Relaxed structures from a DFT study of Ru(EtCp)2 adsorbed on TiN(111), with a full layer of NH in the places of the next N

They can include metastable forms and reference structures, such as a clean host or a free molecule. Learned potentials proposed many of the starting structures, and made any amorphous part.

A slab (C14H37N76O19RuTi76), relaxed in vdW-DF2 with the first 76 atoms held:
223
Lattice="13.3432 0 0 -6.6716 11.5556 0 0 0 34.8432" pbc="T T F"
O 1.756 0.203 5.124
O 7.023 0.811 5.124
O 12.289 1.419 5.124
O 4.214 2.027 5.124
O 9.48 2.636 5.124
O 1.405 3.243 5.124
O 6.671 3.852 5.124
O -1.405 4.46 5.124
O 3.862 5.069 5.124
O 9.13 5.676 5.124
O 1.054 6.285 5.124
O 6.321 6.893 5.124
O -1.756 7.5 5.124
O 3.511 8.109 5.124
O -4.564 8.717 5.124
O 0.702 9.326 5.124
O 5.97 9.933 5.124
O -2.107 10.542 5.124
O 3.16 11.15 5.124
Ti 3.511 0.406 6.098
Ti 8.778 1.014 6.098
Ti 0.702 1.622 6.098
Ti 5.97 2.23 6.098
Ti 11.236 2.838 6.098
Ti 3.16 3.446 6.098
Ti 8.427 4.055 6.098
Ti 0.351 4.663 6.098
Ti 5.618 5.271 6.098
Ti -2.457 5.879 6.098
Ti 2.809 6.487 6.098
Ti 8.076 7.096 6.098
Ti 0 7.703 6.098
Ti 5.267 8.312 6.098
Ti -2.809 8.92 6.098
Ti 2.458 9.529 6.098
Ti -5.618 10.136 6.098
Ti -0.352 10.745 6.098
Ti 4.916 11.353 6.098
N 0 0 7.348
N 5.268 0.609 7.348
N 10.534 1.216 7.348
N 2.458 1.824 7.348
N 7.725 2.433 7.348
N -0.352 3.041 7.348
N 4.916 3.649 7.348
N 10.183 4.257 7.348
N 2.107 4.866 7.348
N 7.373 5.473 7.348
N -0.702 6.082 7.348
N 4.564 6.69 7.348
N -3.511 7.299 7.348
N 1.756 7.906 7.348
N 7.023 8.515 7.348
N -1.054 9.123 7.348
N 4.214 9.73 7.348
N -3.862 10.339 7.348
N 1.405 10.947 7.348
Ti 1.756 0.203 8.597
Ti 7.023 0.811 8.597
Ti 12.289 1.419 8.597
Ti 4.214 2.027 8.597
Ti 9.48 2.636 8.597
Ti 1.405 3.243 8.597
Ti 6.671 3.852 8.597
Ti -1.405 4.46 8.597
Ti 3.862 5.069 8.597
Ti 9.13 5.676 8.597
Ti 1.054 6.285 8.597
Ti 6.321 6.893 8.597
Ti -1.756 7.5 8.597
Ti 3.511 8.109 8.597
Ti -4.564 8.717 8.597
Ti 0.702 9.326 8.597
Ti 5.97 9.933 8.597
Ti -2.107 10.542 8.597
Ti 3.16 11.15 8.597
N 3.511 0.406 9.848
N 8.778 1.014 9.846
N 0.703 1.622 9.848
N 5.969 2.23 9.847
N 11.236 2.838 9.847
N 3.16 3.446 9.848
N 8.427 4.055 9.847
N 0.351 4.663 9.847
N 5.619 5.271 9.847
N -2.458 5.879 9.846
N 2.809 6.488 9.846
N 8.076 7.095 9.847
N 0 7.704 9.846
N 5.267 8.312 9.846
N -2.809 8.92 9.847
N 2.457 9.529 9.846
N -5.618 10.137 9.847
N -0.351 10.745 9.847
N 4.916 11.353 9.846
Ti 0.001 0 11.103
Ti 5.269 0.608 11.102
Ti 10.534 1.217 11.099
Ti 2.459 1.824 11.106
Ti 7.726 2.434 11.1
Ti -0.351 3.041 11.101
Ti 4.918 3.65 11.1
Ti 10.184 4.258 11.101
Ti 2.108 4.867 11.101
Ti 7.376 5.474 11.1
Ti -0.704 6.084 11.1
Ti 4.566 6.69 11.1
Ti -3.511 7.298 11.099
Ti 1.754 7.907 11.099
Ti 7.023 8.514 11.1
Ti -1.052 9.124 11.099
Ti 4.213 9.729 11.098
Ti -3.861 10.34 11.102
Ti 1.406 10.949 11.101
N 1.756 0.202 12.35
N 7.022 0.811 12.346
N 12.29 1.42 12.345
N 4.214 2.027 12.347
N 9.48 2.636 12.346
N 1.405 3.244 12.347
N 6.673 3.852 12.344
N -1.405 4.46 12.345
N 3.863 5.068 12.345
N 9.129 5.676 12.346
N 1.053 6.286 12.343
N 6.321 6.894 12.345
N -1.756 7.5 12.344
N 3.512 8.11 12.344
N -4.566 8.716 12.344
N 0.701 9.326 12.345
N 5.969 9.932 12.344
N -2.106 10.543 12.346
N 3.159 11.15 12.343
Ti 3.511 0.404 13.621
Ti 8.774 1.015 13.614
Ti 0.704 1.623 13.622
Ti 5.967 2.228 13.611
Ti 11.235 2.837 13.614
Ti 3.163 3.45 13.616
Ti 8.426 4.055 13.616
Ti 0.351 4.663 13.609
Ti 5.618 5.275 13.61
Ti -2.458 5.877 13.614
Ti 2.812 6.493 13.609
Ti 8.078 7.096 13.615
Ti 0.002 7.702 13.615
Ti 5.27 8.317 13.617
Ti -2.805 8.915 13.605
Ti 2.457 9.53 13.61
Ti -5.615 10.137 13.615
Ti -0.353 10.743 13.618
Ti 4.91 11.354 13.604
N 5.266 0.607 14.699
N 10.533 1.216 14.692
N 2.459 1.827 14.695
N 7.724 2.433 14.696
N -0.351 3.041 14.695
N 4.919 3.651 14.692
N 10.183 4.256 14.696
N 2.106 4.869 14.686
N 7.373 5.473 14.695
N -0.701 6.08 14.694
N 4.565 6.692 14.693
N -3.51 7.298 14.694
N 1.757 7.907 14.692
N 7.024 8.517 14.697
N -1.053 9.12 14.695
N 4.213 9.733 14.691
N -3.86 10.334 14.692
N 1.405 10.947 14.695
N 6.667 11.554 14.686
H 5.263 0.613 15.719
H 10.525 1.211 15.711
H 2.474 1.836 15.715
H 7.726 2.432 15.716
H -0.356 3.053 15.714
H 4.976 3.662 15.709
H 10.183 4.256 15.715
H 2.091 4.915 15.702
H 7.372 5.476 15.714
H -0.708 6.084 15.713
H 4.57 6.689 15.713
H -3.509 7.3 15.713
H 1.757 7.92 15.711
H 7.031 8.512 15.717
H -1.053 9.117 15.715
H 4.2 9.73 15.711
H -3.83 10.277 15.709
H 1.407 10.943 15.715
H 6.617 11.522 15.701
H 1.699 0.121 16.91
H 3.229 3.613 16.956
H -0.626 1.571 17.386
H 0.561 4.289 17.421
H 5.265 10.717 17.539
H 1.817 6.491 17.554
H 10.621 0.294 17.885
H 0.092 6.702 17.89
C 1.698 0.121 17.988
C 3.213 3.591 18.034
C 4.915 11.479 18.241
C 1.016 6.244 18.256
C 12.615 1.078 18.359
C 0.856 4.707 18.39
H -2.981 10.769 18.494
H 5.229 2.742 18.551
C 0.624 0.595 18.825
C -3.915 11.194 18.83
C 4.277 3.129 18.881
C 2.123 4.038 18.865
H 12.233 1.832 19.056
H 0.041 4.488 19.089
Ru 2.459 1.839 19.226
H 1.262 6.695 19.221
H 4.759 10.996 19.209
C 1.035 0.395 20.192
C 3.854 3.287 20.244
C 2.531 3.846 20.233
C -4.326 11.363 20.196
H 0.446 0.633 21.064
H 4.431 3.041 21.121
H 1.943 4.097 21.103
H -3.757 11.087 21.069
